Relaxed structures from a DFT study of these cases:
- Pd in place of one Mo atom in the top plane of the Mo(110) surface
- Pd in place of one Mo atom 2.1 Å below the Mo(110) surface
- Pd in place of one Mo atom 4.4 Å below the Mo(110) surface

They can include metastable forms, forms that only their symmetry keeps from distorting, and reference structures, such as a clean host or a free molecule. Many lattices were held, and may come from another functional. Learned potentials proposed many of the starting structures, and made any amorphous part.

A slab (47 Mo and 1 Pd atoms), relaxed in rev-vdW-DF2 with the first 16 atoms held:
48
Lattice="7.7127 0 0 -2.5709 7.2716 0 0 0 24.6" pbc="T T F"
Mo 0 0 5.5
Mo 2.571 0.909 5.5
Mo 5.142 1.818 5.5
Mo 0 2.727 5.5
Mo 2.571 3.636 5.5
Mo 5.142 4.545 5.5
Mo 0 5.454 5.5
Mo 2.571 6.363 5.5
Mo 3.856 0 7.727
Mo 6.427 0.909 7.727
Mo 1.286 1.818 7.727
Mo 3.856 2.727 7.727
Mo -1.286 3.636 7.727
Mo 1.286 4.545 7.727
Mo 3.856 5.454 7.727
Mo -1.286 6.363 7.727
Mo 0.001 0.001 9.955
Mo 2.57 0.91 9.952
Mo 5.142 1.818 9.961
Mo 0.001 2.726 9.952
Mo 2.571 3.635 9.955
Mo 5.14 4.546 9.961
Mo 0 5.454 9.961
Mo 2.573 6.362 9.961
Mo 3.852 0.003 12.179
Mo 6.43 0.909 12.187
Mo 1.286 1.818 12.19
Mo 3.854 2.727 12.187
Mo -1.281 3.633 12.179
Mo 1.287 4.542 12.187
Mo 3.857 5.454 12.188
Mo -1.286 6.365 12.187
Mo 2.567 0.912 14.419
Mo 5.142 1.818 14.438
Mo 0.005 2.724 14.419
Mo 5.166 4.528 14.387
Mo 0 5.454 14.438
Mo 2.548 6.379 14.387
Mo 2.585 3.655 14.453
Mo 5.128 7.252 14.453
Mo 6.449 1.007 16.547
Mo 3.835 2.629 16.547
Mo 1.2 4.493 16.547
Mo -1.201 6.416 16.547
Mo 1.285 1.818 16.576
Mo 6.412 3.647 16.555
Pd 3.857 5.454 16.599
Mo 1.301 7.261 16.555

A slab (47 Mo and 1 Pd atoms), relaxed in rev-vdW-DF2 with the first 16 atoms held:
48
Lattice="7.7127 0 0 -2.5709 7.2716 0 0 0 24.6" pbc="T T F"
Mo 0 0 5.5
Mo 2.571 0.909 5.5
Mo 5.142 1.818 5.5
Mo 0 2.727 5.5
Mo 2.571 3.636 5.5
Mo 5.142 4.545 5.5
Mo 0 5.454 5.5
Mo 2.571 6.363 5.5
Mo 3.856 0 7.727
Mo 6.427 0.909 7.727
Mo 1.286 1.818 7.727
Mo 3.856 2.727 7.727
Mo -1.286 3.636 7.727
Mo 1.286 4.545 7.727
Mo 3.856 5.454 7.727
Mo -1.286 6.363 7.727
Mo -0.008 2.733 9.944
Mo 2.579 6.357 9.944
Mo 7.712 0 9.957
Mo 2.571 0.909 9.956
Mo 5.143 1.817 9.957
Mo 2.57 3.637 9.957
Mo 5.142 4.545 9.978
Mo 0.001 5.453 9.957
Mo 1.262 1.835 12.149
Mo 1.309 7.255 12.148
Mo 6.427 0.909 12.18
Mo 3.842 2.706 12.207
Mo 6.423 3.639 12.184
Mo 1.285 4.545 12.18
Mo 3.861 5.451 12.184
Mo -1.271 6.383 12.207
Pd 2.572 0.909 14.374
Mo 5.172 1.836 14.445
Mo 0.052 2.69 14.427
Mo 2.578 3.67 14.446
Mo 5.142 4.545 14.41
Mo -0.008 5.419 14.445
Mo 2.519 6.399 14.426
Mo 5.112 7.253 14.445
Mo 3.822 2.678 16.476
Mo -1.251 6.411 16.477
Mo 6.427 0.909 16.563
Mo 1.208 1.871 16.634
Mo 6.417 3.643 16.559
Mo 1.286 4.546 16.563
Mo 3.867 5.447 16.558
Mo 1.362 7.217 16.634

A slab (47 Mo and 1 Pd atoms), relaxed in rev-vdW-DF2 with the first 16 atoms held:
48
Lattice="7.7127 0 0 -2.5709 7.2716 0 0 0 24.6" pbc="T T F"
Mo 0 0 5.5
Mo 2.571 0.909 5.5
Mo 5.142 1.818 5.5
Mo 0 2.727 5.5
Mo 2.571 3.636 5.5
Mo 5.142 4.545 5.5
Mo 0 5.454 5.5
Mo 2.571 6.363 5.5
Mo 3.856 0 7.727
Mo 6.427 0.909 7.727
Mo 1.286 1.818 7.727
Mo 3.856 2.727 7.727
Mo -1.286 3.636 7.727
Mo 1.286 4.545 7.727
Mo 3.856 5.454 7.727
Mo -1.286 6.363 7.727
Mo 2.541 0.93 9.921
Mo 2.601 6.342 9.921
Mo 0 0 9.957
Mo 5.124 1.793 9.987
Mo -0.006 2.731 9.954
Mo 2.571 3.636 9.957
Mo 5.148 4.54 9.954
Mo 0.018 5.478 9.987
Pd 3.856 0 12.167
Mo 6.47 0.933 12.186
Mo 1.326 1.789 12.179
Mo 3.864 2.775 12.186
Mo -1.285 3.636 12.176
Mo 1.277 4.497 12.186
Mo 3.815 5.483 12.179
Mo -1.329 6.339 12.186
Mo 0 0 14.426
Mo 5.127 1.796 14.385
Mo -0.002 2.728 14.431
Mo 2.571 3.636 14.425
Mo 5.144 4.543 14.431
Mo 0.016 5.475 14.385
Mo 2.548 0.925 14.46
Mo 2.594 6.347 14.459
Mo 6.425 0.905 16.541
Mo 3.851 2.725 16.541
Mo -1.286 3.637 16.516
Mo 1.288 4.548 16.54
Mo -1.285 6.368 16.541
Mo 3.856 0.001 16.55
Mo 1.287 1.817 16.574
Mo 3.854 5.456 16.575
